Relaxed surfaces of Co5Fe4Ge (C2/m)

Miller indices refer to the conventional cell with roughly a = 12.0 Å, b = 4.0 Å, c = 4.9 Å, beta = 105.9°. A slab's termination, or an adsorbate's site, needn't be the most stable one. Unless it was free, the lattice is the bulk crystal's, which may come from another functional.

A (010) slab (30 Co, 24 Fe and 6 Ge atoms, net moment 121.5 μB), relaxed in r2SCAN:
60
Lattice="4.9356 0 0 1.6674 11.6282 0 0 0 24.2085" pbc="T T F"
Ge 2.468 0 6.943
Fe 0.869 2.326 7.1
Fe 4.14 4.637 7.097
Fe 2.463 6.991 7.097
Fe 5.734 9.302 7.1
Co 0 0 7.172
Co 3.341 2.338 7.179
Co 1.674 4.625 7.17
Co 4.929 7.004 7.17
Co 3.261 9.29 7.179
Co 1.64 1.176 9.1
Fe 4.11 1.155 9.082
Fe 2.486 3.486 9.077
Co 4.945 3.453 9.101
Ge 0.834 5.814 9.102
Co 3.301 5.814 9.104
Fe 4.117 8.142 9.077
Co 1.658 8.175 9.101
Fe 2.493 10.473 9.082
Co 4.963 10.453 9.1
Co 0 0 11.12
Ge 2.468 0 11.104
Fe 0.842 2.312 11.096
Co 3.312 2.352 11.112
Co 1.672 4.627 11.099
Fe 4.13 4.641 11.096
Fe 2.473 6.988 11.096
Co 4.931 7.001 11.099
Co 3.291 9.276 11.112
Fe 5.761 9.316 11.096
Co 1.629 1.187 13.11
Fe 4.107 1.173 13.112
Fe 2.46 3.502 13.112
Co 4.925 3.462 13.097
Ge 0.834 5.814 13.104
Co 3.301 5.814 13.088
Fe 4.143 8.126 13.112
Co 1.678 8.167 13.097
Co 4.974 10.441 13.11
Fe 2.496 10.455 13.112
Co 0 0 15.105
Ge 2.468 0 15.106
Fe 0.815 2.328 15.132
Co 3.292 2.361 15.108
Co 1.661 4.639 15.108
Fe 4.127 4.659 15.127
Fe 2.476 6.969 15.127
Co 4.942 6.99 15.108
Co 3.311 9.267 15.108
Fe 5.788 9.3 15.132
Co 1.628 1.19 17.039
Co 4.896 3.476 17.03
Co 3.301 5.814 17.037
Co 1.707 8.152 17.03
Co 4.975 10.439 17.039
Fe 4.097 1.177 17.112
Fe 2.433 3.488 17.109
Fe 4.17 8.141 17.109
Fe 2.506 10.451 17.112
Ge 0.834 5.814 17.265

A (31-2) slab (30 Co, 24 Fe and 6 Ge atoms, net moment 122 μB), relaxed in r2SCAN:
60
Lattice="6.9827 0 0 2.3263 8.2193 0 0 0 24.2481" pbc="T T F"
Ge 5.824 0.823 6.979
Fe 3.478 2.478 7.131
Fe 8.15 4.138 7.09
Fe 5.804 5.727 7.125
Fe 3.501 7.39 7.103
Co 1.185 1.669 7.188
Co 5.87 3.294 7.18
Co 3.467 4.945 7.191
Co 8.113 6.559 7.19
Co 5.803 8.195 7.183
Co 6.976 0.005 9.114
Fe 2.323 0.816 9.091
Co 4.65 1.623 9.139
Fe 6.987 2.464 9.097
Co 2.302 3.281 9.116
Ge 4.668 4.099 9.12
Co 7.011 4.94 9.123
Fe 2.315 5.756 9.096
Co 4.661 6.593 9.099
Fe 6.985 7.411 9.099
Co 3.519 0.009 11.131
Fe 5.824 0.817 11.12
Co 1.184 1.661 11.111
Fe 3.498 2.468 11.107
Co 5.825 3.291 11.129
Fe 1.163 4.104 11.129
Co 3.483 4.916 11.137
Fe 5.822 5.764 11.112
Co 8.118 6.566 11.128
Ge 3.488 7.402 11.115
Fe 2.331 0.83 13.128
Co 4.636 1.638 13.117
Ge 6.993 2.464 13.133
Co 2.363 3.3 13.12
Fe 4.659 4.103 13.136
Co 6.998 4.951 13.111
Fe 2.336 5.762 13.119
Co 4.656 6.575 13.119
Fe 6.983 7.398 13.141
Co 9.298 8.205 13.137
Co 3.505 0.024 15.109
Co 1.179 1.642 15.134
Fe 3.496 2.455 15.149
Co 5.82 3.273 15.149
Co 3.47 4.926 15.126
Ge 5.814 5.767 15.128
Co 8.179 6.585 15.132
Fe 5.832 0.831 15.157
Fe 1.183 4.11 15.152
Fe 3.495 7.402 15.151
Co 4.678 1.672 17.065
Fe 6.98 2.477 17.145
Co 2.368 3.307 17.058
Fe 4.677 4.139 17.124
Co 7.014 4.921 17.057
Co 4.611 6.573 17.068
Fe 7.003 7.389 17.117
Co 9.297 8.197 17.06
Fe 2.331 5.729 17.158
Ge 2.331 0.824 17.269

A (510) slab (30 Co, 24 Fe and 6 Ge atoms, net moment 121.9 μB), relaxed in r2SCAN:
60
Lattice="4.9356 0 0 -1.6341 11.6266 0 0 0 24.2563" pbc="T T F"
Ge 0.844 4.643 6.969
Fe 2.473 0.005 7.113
Fe 4.16 2.319 7.133
Fe 2.46 6.984 7.137
Fe -0.817 9.289 7.092
Co 1.725 2.338 7.189
Co 3.308 4.648 7.189
Co -0.02 6.977 7.198
Co 1.657 9.298 7.195
Co 3.294 11.606 7.186
Ge 0.85 1.175 9.121
Co 3.312 1.167 9.122
Co 0.008 3.511 9.149
Fe 2.478 3.507 9.113
Fe -0.8 5.796 9.101
Co 1.665 5.818 9.15
Fe 0.817 8.138 9.098
Co 3.286 8.119 9.093
Co 0.033 10.454 9.098
Fe 2.493 10.459 9.095
Co 4.931 0.016 11.141
Fe 4.136 2.326 11.116
Co 3.298 4.639 11.121
Fe 0.834 4.661 11.135
Co 0.033 6.967 11.111
Fe 2.495 6.975 11.116
Ge -0.806 9.3 11.117
Co 1.664 9.297 11.126
Fe 0.841 11.624 11.12
Co 1.679 2.341 11.155
Co 3.29 1.15 13.102
Fe 0.832 1.165 13.141
Co 0.038 3.475 13.115
Fe 2.494 3.494 13.136
Ge -0.795 5.817 13.14
Co 1.671 5.821 13.131
Fe 0.84 8.143 13.141
Co 3.302 8.15 13.145
Co 0.036 10.478 13.136
Fe 2.501 10.457 13.121
Co 1.657 2.324 15.135
Ge 4.119 2.316 15.136
Co 1.67 9.299 15.106
Co -1.609 11.606 15.108
Fe 0.857 11.61 15.143
Fe 0.842 4.659 15.161
Co 3.301 4.663 15.159
Co 0.049 6.999 15.164
Fe 2.517 6.979 15.159
Fe -0.8 9.322 15.155
Fe 0.809 1.172 17.124
Co 3.243 1.153 17.067
Co 0.041 3.511 17.07
Fe 2.496 3.486 17.144
Co 1.677 5.819 17.061
Fe 0.875 8.133 17.12
Co 3.355 8.14 17.059
Co 0.027 10.47 17.067
Fe -0.784 5.829 17.164
Ge 2.491 10.475 17.288

A (101) slab (30 Co, 24 Fe and 6 Ge atoms, net moment 121.7 μB), relaxed in r2SCAN:
60
Lattice="4.0274 0 0 0 14.2309 0 0 0 24.2743" pbc="T T F"
Ge 0 1.432 6.983
Fe 0 4.25 7.125
Fe 0 7.097 7.103
Fe 0 9.964 7.135
Fe 0 12.828 7.119
Co 2.014 0.011 7.201
Co 2.014 2.841 7.205
Co 2.014 5.68 7.198
Co 2.014 8.512 7.196
Co 2.014 11.414 7.188
Fe 2.014 1.414 9.126
Co 0 2.834 9.126
Fe 2.014 4.262 9.103
Co 0 5.697 9.097
Fe 2.014 7.115 9.1
Co 0 8.503 9.135
Ge 2.014 9.962 9.135
Co 0 11.424 9.127
Fe 2.014 12.814 9.096
Co 0 14.226 9.147
Co 2.014 0.014 11.121
Fe 0 1.436 11.126
Co 2.014 2.818 11.145
Ge 0 4.267 11.127
Co 2.014 5.714 11.141
Fe 0 7.093 11.129
Fe 0 9.955 11.129
Co 2.014 11.388 11.129
Fe 0 12.822 11.13
Co 2.014 8.52 11.162
Co 0 0.025 13.13
Fe 2.014 1.407 13.148
Fe 2.014 4.252 13.144
Co 0 5.685 13.146
Fe 2.014 7.118 13.146
Co 0 8.554 13.112
Fe 2.014 9.981 13.145
Co 0 11.359 13.134
Ge 2.014 12.807 13.147
Co 0 2.829 13.154
Co 2.014 0.009 15.148
Fe 0 1.429 15.148
Co 2.014 2.848 15.128
Co 2.014 5.65 15.147
Ge 0 7.112 15.139
Co 2.014 8.571 15.139
Fe 0 4.259 15.178
Fe 0 9.959 15.174
Co 2.014 11.376 15.178
Fe 0 12.812 15.171
Co 0 0.002 17.069
Co 0 2.832 17.073
Co 0 5.659 17.086
Fe 2.014 7.11 17.14
Co 0 8.562 17.078
Co 0 11.393 17.076
Fe 2.014 12.823 17.15
Fe 2.014 4.246 17.155
Fe 2.014 9.976 17.172
Ge 2.014 1.411 17.291

A (100) slab (10 Co, 8 Fe and 2 Ge atoms, net moment 41.4 μB), relaxed in r2SCAN with the first 8 atoms held:
20
Lattice="4.0274 0 0 0 4.9356 0 0 0 24.5998" pbc="T T F"
Co 2.014 0.036 10.53
Fe 2.014 2.496 10.547
Co 0 1.667 11.716
Ge 0 4.135 11.716
Fe 2.014 0.839 12.884
Co 2.014 3.298 12.901
Fe 0 2.504 14.033
Co 0 0.04 14.068
Co 0 0.037 7.23
Fe 0 2.552 7.178
Co 2.014 1.658 8.236
Fe 2.014 4.107 8.152
Fe 0 0.821 9.395
Co 0 3.29 9.386
Co 2.014 1.651 15.151
Fe 2.014 4.133 15.212
Co 0 3.356 16.321
Fe 0 0.896 16.405
Co 2.014 4.895 17.41
Ge 2.014 2.426 17.495

A (310) slab (20 Co, 16 Fe and 4 Ge atoms, net moment 81.5 μB), relaxed in r2SCAN:
40
Lattice="4.9356 0 0 -1.6341 8.3844 0 0 0 24.7648" pbc="T T F"
Fe 0.761 1.548 7.179
Co 3.289 1.546 7.274
Fe 2.438 7.741 7.7
Co -0.038 7.769 7.758
Ge 0.842 5.457 8.1
Co 3.311 5.499 8.292
Co 1.711 3.218 8.721
Fe 4.183 3.248 8.683
Co -0.022 0.935 9.336
Fe 2.449 0.969 9.342
Fe -0.809 7.071 9.885
Co 1.658 7.104 9.924
Fe 2.485 4.842 10.411
Co 0.019 4.864 10.451
Ge 0.857 2.594 10.965
Co 3.323 2.585 10.979
Co 1.655 0.307 11.553
Fe 4.119 0.314 11.562
Co 3.284 6.429 12.1
Fe 0.823 6.452 12.123
Fe -0.79 4.192 12.642
Co 1.685 4.215 12.665
Fe 2.484 1.946 13.203
Co 0.013 1.953 13.212
Ge -0.824 8.05 13.8
Co 1.646 8.059 13.785
Co 0.014 5.78 14.314
Fe 2.484 5.803 14.354
Co 3.31 3.54 14.841
Fe 0.843 3.574 14.879
Co 1.689 1.325 15.429
Fe 4.154 1.291 15.423
Co 3.257 7.426 16.044
Fe 0.786 7.397 16.082
Co 1.658 5.146 16.473
Ge -0.808 5.187 16.665
Co 0.071 2.875 17.006
Fe 2.531 2.904 17.064
Co 3.314 0.714 17.491
Fe 0.907 0.712 17.585

A (201) slab (40 Co, 32 Fe and 8 Ge atoms, net moment 163.6 μB), relaxed in r2SCAN:
80
Lattice="4.0274 0 0 0 17.5459 0 0 0 27.2239" pbc="T T F"
Co 0 17.394 7.202
Fe 0 7.265 7.511
Fe 2.014 16.007 7.497
Co 2.014 5.982 7.907
Co 0 14.722 7.875
Fe 0 4.627 8.097
Fe 2.014 13.333 8.103
Co 2.014 3.281 8.478
Co 0 12.004 8.501
Ge 0 1.881 8.638
Ge 2.014 10.581 8.589
Co 2.014 0.423 9.018
Co 0 9.25 9.085
Fe 2.014 7.939 9.239
Fe 0 16.617 9.362
Co 0 6.486 9.691
Co 2.014 15.212 9.704
Fe 2.014 5.088 10.049
Fe 0 13.829 10.045
Co 0 3.695 10.366
Co 2.014 12.458 10.373
Fe 2.014 2.293 10.653
Fe 0 11.08 10.687
Co 0 0.92 11.016
Co 2.014 9.709 11.02
Fe 0 8.315 11.296
Fe 2.014 17.076 11.306
Co 2.014 6.974 11.643
Co 0 15.725 11.667
Ge 0 5.554 11.979
Ge 2.014 14.313 12.003
Co 2.014 4.125 12.331
Co 0 12.903 12.337
Fe 0 2.784 12.624
Fe 2.014 11.554 12.626
Co 2.014 1.391 12.932
Co 0 10.17 12.935
Fe 0 0.009 13.288
Fe 2.014 8.787 13.267
Co 0 7.393 13.608
Co 2.014 16.164 13.616
Fe 2.014 6.002 13.936
Fe 0 14.77 13.957
Co 0 4.621 14.292
Co 2.014 13.387 14.289
Fe 2.014 3.227 14.6
Fe 0 12.003 14.598
Co 0 1.886 14.892
Co 2.014 10.654 14.887
Ge 2.014 0.457 15.245
Ge 0 9.244 15.22
Co 2.014 7.832 15.557
Co 0 16.583 15.581
Fe 0 6.481 15.918
Fe 2.014 15.242 15.928
Co 2.014 5.091 16.208
Co 0 13.848 16.204
Fe 2.014 12.477 16.537
Fe 0 3.718 16.571
Co 2.014 2.316 16.858
Co 0 11.099 16.851
Fe 0 0.923 17.175
Fe 2.014 9.728 17.179
Co 0 8.345 17.52
Co 2.014 17.071 17.533
Fe 2.014 6.94 17.862
Fe 0 15.618 17.985
Co 2.014 14.307 18.138
Co 0 5.588 18.206
Ge 2.014 4.13 18.586
Ge 0 12.977 18.635
Co 0 2.73 18.746
Co 2.014 11.553 18.722
Fe 2.014 1.384 19.127
Fe 0 10.224 19.121
Co 0 0.029 19.317
Co 2.014 8.835 19.349
Fe 0 7.55 19.727
Fe 2.014 16.292 19.713
Co 2.014 6.163 20.022

A (001) slab (30 Co, 24 Fe and 6 Ge atoms, net moment 124 μB), relaxed in r2SCAN:
60
Lattice="4.0274 0 0 0 12.0788 0 0 0 28.3944" pbc="T T F"
Ge 0 0.708 7.197
Co 2.014 2.051 7.68
Co 0 8.09 7.683
Fe 0 3.379 8.066
Fe 2.014 9.447 8.096
Co 2.014 4.67 8.604
Co 0 10.728 8.582
Fe 2.014 12.044 8.853
Fe 0 5.993 8.962
Co 2.014 7.359 9.361
Co 0 1.357 9.518
Fe 2.014 2.68 9.944
Fe 0 8.706 9.911
Co 0 4.041 10.412
Co 2.014 10.08 10.391
Fe 2.014 5.378 10.858
Fe 0 11.421 10.872
Co 0 6.671 11.338
Co 2.014 0.63 11.35
Ge 2.014 8.033 11.792
Ge 0 2.008 11.863
Co 2.014 3.379 12.328
Co 0 9.409 12.306
Fe 0 4.68 12.777
Fe 2.014 10.716 12.763
Co 2.014 6.006 13.264
Co 0 12.043 13.273
Fe 2.014 1.324 13.718
Fe 0 7.362 13.706
Co 0 2.677 14.216
Co 2.014 8.704 14.178
Fe 2.014 4.019 14.688
Fe 0 10.057 14.677
Co 0 5.375 15.131
Co 2.014 11.417 15.121
Fe 0 0.665 15.631
Fe 2.014 6.701 15.617
Co 2.014 1.972 16.088
Co 0 8.002 16.067
Ge 2.014 9.373 16.532
Ge 0 3.349 16.603
Co 0 10.751 17.044
Co 2.014 4.71 17.056
Fe 0 6.003 17.536
Fe 2.014 12.039 17.522
Co 0 1.302 18.003
Co 2.014 7.34 17.982
Fe 2.014 2.675 18.484
Fe 0 8.701 18.45
Co 2.014 10.024 18.876
Co 0 4.022 19.033
Fe 2.014 5.388 19.432
Fe 0 11.416 19.541
Co 2.014 0.653 19.813
Co 0 6.711 19.791
Fe 0 1.934 20.298
Fe 2.014 8.002 20.328
Co 2.014 3.291 20.711
Co 0 9.33 20.714
Ge 2.014 10.673 21.198

A (110) slab (30 Co, 24 Fe and 6 Ge atoms, net moment 122.5 μB), relaxed in r2SCAN:
60
Lattice="4.9356 0 0 1.6674 12.3059 0 0 0 25.5568" pbc="T T F"
Ge 2.365 0.024 7.111
Co 4.821 0.002 7.224
Fe 0.812 2.2 7.88
Fe 4.077 8.332 7.93
Co 3.304 2.198 7.958
Co 1.661 8.394 8
Fe 2.527 10.534 8.541
Fe 4.127 4.381 8.596
Co 4.991 10.525 8.586
Co 1.669 4.335 8.68
Fe 2.517 6.562 9.275
Co 4.967 6.61 9.334
Fe 4.082 0.439 9.382
Co 1.595 0.468 9.413
Fe 2.462 2.645 10.125
Co 4.922 2.613 10.134
Co 3.304 8.756 10.126
Fe 5.78 8.795 10.118
Co 3.314 4.829 10.888
Ge 0.844 4.855 10.883
Co 1.677 10.978 10.888
Ge 4.143 10.983 10.867
Fe 0.827 0.871 11.647
Fe 4.144 7.019 11.621
Co 1.685 7.059 11.649
Co 3.301 0.901 11.664
Co 1.665 3.062 12.398
Fe 4.124 3.078 12.4
Fe 2.493 9.218 12.402
Co 4.969 9.208 12.394
Fe 2.475 5.287 13.155
Co 4.936 5.297 13.163
Co 3.304 11.443 13.159
Fe 5.78 11.427 13.157
Fe 2.475 1.328 13.91
Co 4.936 1.298 13.892
Co 3.284 7.446 13.908
Fe 5.761 7.486 13.935
Ge 0.826 3.522 14.69
Co 3.292 3.526 14.669
Ge 4.124 9.65 14.674
Co 1.654 9.675 14.669
Co 1.665 5.749 15.431
Fe 4.125 5.709 15.439
Fe 2.506 11.86 15.432
Co 4.982 11.891 15.423
Co 1.706 1.73 16.144
Fe 4.155 1.76 16.175
Co 4.938 7.895 16.223
Fe 2.451 7.942 16.282
Co 3.3 10.17 16.877
Fe 2.442 3.971 17.016
Co 4.914 3.98 16.971
Fe 5.778 10.124 16.96
Co 4.933 0.001 17.598
Co 3.308 6.111 17.557
Fe 0.892 6.173 17.627
Fe 2.489 -0.001 17.677
Co 3.417 2.196 18.333
Ge 0.936 2.175 18.446

A (20-1) slab (30 Co, 24 Fe and 6 Ge atoms, net moment 124.4 μB), relaxed in r2SCAN:
60
Lattice="6.9827 0 0 -2.3228 7.7126 0 0 0 27.0157" pbc="T T F"
Ge 3.458 7.356 7.175
Co -0.137 4.176 7.634
Co 1.141 0.329 7.655
Fe 3.487 0.998 7.967
Fe 2.291 4.944 7.984
Co 5.851 1.753 8.42
Co 4.656 5.617 8.425
Fe 1.187 2.451 8.751
Fe -0.018 6.309 8.785
Co 3.497 3.157 9.159
Co 2.289 6.999 9.264
Fe 5.795 3.846 9.634
Fe 6.973 0 9.652
Co 2.32 0.699 10.061
Co 1.154 4.552 10.061
Fe 4.665 1.418 10.494
Fe 3.499 5.247 10.5
Co -0.021 2.097 10.943
Co -1.196 5.948 10.953
Ge 2.331 2.805 11.342
Ge 1.145 6.652 11.389
Co 4.676 3.51 11.802
Co 3.508 7.366 11.806
Fe 1.151 0.347 12.214
Fe -0.011 4.202 12.21
Co 3.495 1.056 12.671
Co 2.333 4.904 12.675
Fe 5.816 1.75 13.087
Fe 4.647 5.607 13.093
Co 1.16 2.454 13.499
Co -0.013 6.304 13.516
Fe 3.483 3.151 13.923
Fe 2.313 7.007 13.929
Co 5.797 3.854 14.34
Co 4.634 7.701 14.345
Fe 2.319 0.698 14.801
Fe 1.158 4.556 14.806
Co 4.621 1.391 15.21
Co 3.454 5.247 15.214
Ge 0.002 2.106 15.627
Ge -1.184 5.952 15.674
Co 2.343 2.81 16.063
Co 1.168 6.66 16.072
Fe 4.631 3.511 16.516
Fe 3.465 7.34 16.522
Co 1.15 0.346 16.954
Co -0.007 4.206 16.955
Fe 3.48 1.045 17.363
Fe 2.334 4.912 17.382
Co 5.841 1.759 17.752
Co 4.632 5.601 17.856
Fe 1.165 2.449 18.231
Fe -0.04 6.306 18.265
Co 3.474 3.141 18.591
Co 2.278 7.004 18.596
Fe 6.966 0.047 19.049
Fe -1.144 3.814 19.032
Co 2.328 0.716 19.361
Co 1.284 4.581 19.382
Ge 4.672 1.402 19.841

A (401) slab (25 Co, 20 Fe and 5 Ge atoms, net moment 102 μB), relaxed in r2SCAN with the first 19 atoms held:
50
Lattice="4.0274 0 0 2.0137 12.8909 0 0 0 26.1582" pbc="T T F"
Fe 2.014 4.431 11.072
Co 4.027 12.618 11.286
Fe 4.027 7.868 11.522
Co 4.027 3.162 11.714
Ge 2.014 11.337 11.966
Co 2.014 6.621 12.218
Fe 2.014 1.915 12.41
Co 4.027 10.056 12.646
Fe 4.027 5.352 12.86
Co 4.027 0.649 13.079
Fe 2.014 8.836 13.298
Co 2.014 4.133 13.512
Fe 4.027 12.273 13.748
Co 4.027 7.568 13.94
Ge 4.027 2.851 14.192
Co 2.014 11.026 14.445
Fe 2.014 6.32 14.636
Co 2.014 1.57 14.873
Fe 4.027 9.757 15.086
Fe 2.014 11.872 7.227
Ge 2.014 2.475 7.64
Co 4.027 10.709 7.912
Co 4.027 1.23 8.31
Fe 2.014 9.443 8.457
Fe 2.014 0.031 8.728
Co 2.014 4.659 8.733
Co 4.027 8.252 9.165
Fe 4.027 3.451 9.275
Co 2.014 11.638 9.529
Ge 2.014 6.931 9.649
Co 2.014 2.202 10.053
Fe 4.027 10.396 10.215
Co 4.027 5.654 10.407
Fe 4.027 0.939 10.64
Co 2.014 9.126 10.883
Co 4.027 5.059 15.281
Fe 4.027 0.351 15.536
Co 2.014 8.524 15.738
Fe 2.014 3.801 15.943
Co 4.027 11.983 16.213
Ge 4.027 7.272 16.528
Co 4.027 2.555 16.629
Fe 2.014 10.741 16.778
Co 2.014 5.934 16.991
Fe 2.014 1.28 17.342
Co 4.027 9.596 17.4
Fe 4.027 4.754 17.705
Co 4.027 0.062 17.831
Co 2.014 3.474 18.252
Fe 4.027 2.333 18.936
